Relaxed structures: Pm-3m SrTiO3(110) on P63/mmc AgAlO2(10-10)

3 cells of SrTiO3(110) on 2 of AgAlO2(10-10), with [1-10] along [1-210]; the film is strained by +4.4% and +4.0% in the plane and −2.3% along its normal. The learned potential PET-MAD placed the film on the substrate, for up to three pairs of terminations. DFT then relaxed up to 6 Å on each side of the interface, with the rest of the substrate held and the rest of the film rigid, and the same atoms of each slab alone.

The strained slab of Pm-3m SrTiO3(110) alone (63 O, 21 Sr and 21 Ti atoms), relaxed in r2SCAN+rVV10:
105
Lattice="5.7384 0 0 0 12.2236 0 0 0 32" pbc="T T F"
O 3.405 0.916 6.891
O 3.405 4.991 6.891
O 3.405 9.065 6.891
Sr 4.685 2.974 7.888
Sr 4.685 7.049 7.888
Sr 4.685 11.124 7.888
Ti 2.05 0.974 7.975
O 1.683 2.916 7.966
Ti 2.05 5.049 7.975
O 1.683 6.99 7.966
Ti 2.05 9.123 7.975
O 1.683 11.065 7.966
O 0.046 0.895 9.002
O 0.046 4.97 9.002
O 0.046 9.045 9.002
O 3.017 0.916 9.494
O 3.017 4.99 9.494
O 3.017 9.065 9.494
Ti 4.782 1.026 10.572
O 4.688 2.897 10.589
Ti 4.782 5.101 10.573
O 4.688 6.971 10.589
Ti 4.782 9.175 10.573
O 4.688 11.046 10.589
Sr 1.907 2.986 10.655
Sr 1.907 7.06 10.655
Sr 1.907 11.135 10.655
O 0.484 0.908 11.841
O 0.484 4.982 11.841
O 0.484 9.057 11.841
O 3.339 0.894 12.025
O 3.339 4.969 12.025
O 3.339 9.043 12.025
Ti 1.894 0.918 13.291
O 1.894 2.956 13.291
Sr 4.763 2.956 13.291
Ti 1.894 4.993 13.291
O 1.894 7.03 13.291
Sr 4.763 7.03 13.291
Ti 1.894 9.067 13.291
O 1.894 11.105 13.291
Sr 4.763 11.105 13.291
O 0.459 0.918 14.639
O 3.328 0.918 14.639
O 0.459 4.993 14.639
O 3.328 4.993 14.639
O 0.459 9.067 14.639
O 3.328 9.067 14.639
Ti 4.763 0.918 15.987
Sr 1.894 2.956 15.987
O 4.763 2.956 15.987
Ti 4.763 4.993 15.987
Sr 1.894 7.03 15.987
O 4.763 7.03 15.987
Ti 4.763 9.067 15.987
Sr 1.894 11.105 15.987
O 4.763 11.105 15.987
O 0.459 0.918 17.335
O 3.328 0.918 17.335
O 0.459 4.993 17.335
O 3.328 4.993 17.335
O 0.459 9.067 17.335
O 3.328 9.067 17.335
Ti 1.894 0.918 18.683
O 1.894 2.956 18.683
Sr 4.763 2.956 18.683
Ti 1.894 4.993 18.683
O 1.894 7.03 18.683
Sr 4.763 7.03 18.683
Ti 1.894 9.067 18.683
O 1.894 11.105 18.683
Sr 4.763 11.105 18.683
O 0.459 0.918 20.03
O 3.328 0.918 20.03
O 0.459 4.993 20.03
O 3.328 4.993 20.03
O 0.459 9.067 20.03
O 3.328 9.067 20.03
Sr 1.948 2.906 21.339
Sr 1.948 6.981 21.339
Sr 1.948 11.055 21.339
Ti 4.82 0.8 21.391
O 4.744 3.002 21.378
Ti 4.82 4.875 21.391
O 4.744 7.076 21.378
Ti 4.82 8.949 21.391
O 4.744 11.151 21.378
O 3.095 0.909 22.534
O 3.095 4.984 22.534
O 3.095 9.058 22.534
O 0.141 0.935 22.92
O 0.141 5.01 22.92
O 0.141 9.084 22.92
Ti 2.15 0.84 24.058
Sr 4.799 2.92 24.076
O 1.737 2.992 24.085
Ti 2.15 4.915 24.058
Sr 4.799 6.994 24.076
O 1.737 7.067 24.085
Ti 2.15 8.989 24.058
O 1.737 11.141 24.085
Sr 4.799 11.069 24.076
O 3.525 0.905 25.114
O 3.525 4.979 25.114
O 3.525 9.054 25.114
